Relaxed structures: Fm-3m MgO(100) on F-43m TiNiSn(100)

4 cells of MgO(100) on 2 of TiNiSn(100), with [01-1] along [001]; the film is strained by −0.4% and −0.4% in the plane and +0.5% along its normal. The learned potential PET-MAD placed the film on the substrate, for up to three pairs of terminations. DFT then relaxed up to 6 Å on each side of the interface, with the rest of the substrate held and the rest of the film rigid, and the same atoms of each slab alone.

The interface (36 Mg, 16 Ni, 36 O, 16 Sn and 16 Ti atoms), relaxed in r2SCAN+rVV10:
120
Lattice="4.1671 4.1671 0 -4.1671 4.1671 0 0 0 56" pbc="T T F"
Ni 0.001 6.252 6.977
Sn -0.001 0.18 8.064
Sn -0.002 3.988 8.063
Ti -1.958 6.255 8.319
Ti 1.958 6.253 8.319
Ni -2.084 4.167 9.66
Ni 2.084 4.166 9.66
Ti 0 0.001 11.109
Ti 0 4.165 11.109
Sn -2.083 6.249 11.167
Sn 2.08 6.249 11.167
Ni 0 2.084 12.607
Ni 0 6.251 12.607
Sn 0 0 14.081
Ti -2.084 2.084 14.081
Ti 2.084 2.084 14.081
Sn 0 4.167 14.081
Ni -2.084 4.167 15.554
Ni 2.084 4.167 15.554
Ti 0 0 17.027
Sn -2.084 2.084 17.027
Sn 2.084 2.084 17.027
Ti 0 4.167 17.027
Ni 0 2.084 18.5
Ni 0 6.251 18.5
Sn 0 0 19.974
Ti -2.084 2.084 19.974
Ti 2.084 2.084 19.974
Sn 0 4.167 19.974
Ni -2.084 4.167 21.447
Ni 2.084 4.167 21.447
Ti 0 0 22.92
Sn -2.084 2.084 22.92
Sn 2.084 2.084 22.92
Ti 0 4.167 22.92
Ni 0 2.084 24.393
Ni 0 6.251 24.393
Sn -0.001 4.179 25.837
Sn -0.001 8.322 25.837
Ti -2.065 2.083 25.882
Ti 2.064 2.083 25.883
Ni -2.084 4.167 27.318
Ni 2.082 4.166 27.318
Ti -0.002 0.187 28.697
Ti -0.002 3.978 28.697
Sn -1.907 6.25 28.904
Sn 1.903 6.25 28.902
Ni -0.004 2.075 30.226
O -0.009 2.066 32.17
Mg -2.055 6.233 32.236
Mg 2.036 6.233 32.235
O -2.093 4.149 32.312
O 2.074 4.15 32.312
Mg -0.01 4.197 32.327
O -0.01 6.232 32.325
Mg -0.01 8.269 32.325
Mg -0.01 2.065 34.416
O 2.061 2.065 34.393
Mg -2.094 4.149 34.389
O -0.01 4.135 34.401
Mg 2.074 4.149 34.389
O 4.157 4.162 34.4
Mg -0.01 6.233 34.403
O 2.087 6.232 34.393
O -0.01 2.065 36.509
O -2.094 4.149 36.504
Mg -0.01 4.148 36.506
O 2.074 4.149 36.504
Mg -2.095 6.232 36.501
O -0.01 6.232 36.498
Mg 2.075 6.232 36.501
Mg -0.01 8.317 36.506
Mg -0.01 2.065 38.609
Mg -2.094 4.148 38.609
O -0.01 4.148 38.609
Mg 2.073 4.148 38.609
O -2.094 6.232 38.609
Mg -0.01 6.232 38.609
O 2.073 6.232 38.609
O -0.01 8.316 38.609
O -0.01 2.065 40.711
O -2.094 4.148 40.711
Mg -0.01 4.148 40.711
O 2.073 4.148 40.711
Mg -2.094 6.232 40.711
O -0.01 6.232 40.711
Mg 2.073 6.232 40.711
Mg -0.01 8.316 40.711
Mg -0.01 2.065 42.813
Mg -2.094 4.148 42.813
O -0.01 4.148 42.813
Mg 2.073 4.148 42.813
O -2.094 6.232 42.813
Mg -0.01 6.232 42.813
O 2.073 6.232 42.813
O -0.01 8.316 42.813
O -0.011 2.063 44.9
O -2.095 4.147 44.9
Mg -0.011 4.147 44.918
O 2.072 4.147 44.9
Mg -2.095 6.23 44.918
O -0.011 6.231 44.9
Mg 2.072 6.23 44.918
Mg -0.011 8.314 44.918
Mg -0.011 2.063 47.016
Mg -2.095 4.146 47.016
O -0.012 4.146 46.998
Mg 2.072 4.146 47.016
O -2.096 6.23 46.998
Mg -0.011 6.23 47.016
O 2.071 6.23 46.998
O -0.012 8.313 46.998
O -0.011 2.062 49.124
O -2.095 4.145 49.124
Mg -0.011 4.145 49.109
O 2.073 4.145 49.124
Mg -2.095 6.229 49.109
O -0.011 6.229 49.124
Mg 2.072 6.229 49.109
Mg -0.011 8.312 49.109

The strained slab of Fm-3m MgO(100) alone (36 Mg and 36 O atoms), relaxed in r2SCAN+rVV10:
72
Lattice="4.1671 4.1671 0 -4.1671 4.1671 0 0 0 30.24" pbc="T T F"
O -0.011 2.063 6.676
O -2.095 4.146 6.676
Mg -0.011 4.146 6.716
O 2.072 4.146 6.676
Mg -2.095 6.23 6.716
O -0.011 6.23 6.676
Mg 2.072 6.23 6.716
Mg -0.011 8.313 6.716
Mg -0.011 2.063 8.802
Mg -2.095 4.146 8.802
O -0.011 4.146 8.808
Mg 2.072 4.146 8.802
O -2.095 6.23 8.808
Mg -0.011 6.23 8.802
O 2.072 6.23 8.808
O -0.011 8.314 8.808
O -0.011 2.063 10.912
O -2.095 4.147 10.912
Mg -0.011 4.147 10.912
O 2.072 4.147 10.912
Mg -2.095 6.23 10.912
O -0.011 6.23 10.912
Mg 2.072 6.23 10.912
Mg -0.011 8.314 10.912
Mg -0.011 2.063 13.018
Mg -2.095 4.147 13.018
O -0.011 4.147 13.018
Mg 2.072 4.147 13.018
O -2.095 6.23 13.018
Mg -0.011 6.23 13.018
O 2.072 6.23 13.018
O -0.011 8.314 13.018
O -0.011 2.063 15.12
O -2.095 4.147 15.12
Mg -0.011 4.147 15.12
O 2.072 4.147 15.12
Mg -2.095 6.23 15.12
O -0.011 6.23 15.12
Mg 2.072 6.23 15.12
Mg -0.011 8.314 15.12
Mg -0.011 2.063 17.222
Mg -2.095 4.147 17.222
O -0.011 4.147 17.222
Mg 2.072 4.147 17.222
O -2.095 6.23 17.222
Mg -0.011 6.23 17.222
O 2.072 6.23 17.222
O -0.011 8.314 17.222
O -0.012 2.062 19.309
O -2.096 4.146 19.309
Mg -0.012 4.145 19.327
O 2.071 4.146 19.309
Mg -2.096 6.229 19.327
O -0.013 6.229 19.309
Mg 2.071 6.229 19.327
Mg -0.012 8.312 19.327
Mg -0.012 2.061 21.426
Mg -2.096 4.145 21.426
O -0.013 4.145 21.407
Mg 2.071 4.145 21.426
O -2.097 6.228 21.407
Mg -0.012 6.228 21.426
O 2.07 6.228 21.407
O -0.013 8.312 21.407
O -0.012 2.06 23.533
O -2.096 4.144 23.533
Mg -0.012 4.144 23.518
O 2.071 4.144 23.533
Mg -2.096 6.227 23.518
O -0.012 6.227 23.533
Mg 2.071 6.227 23.518
Mg -0.012 8.31 23.518
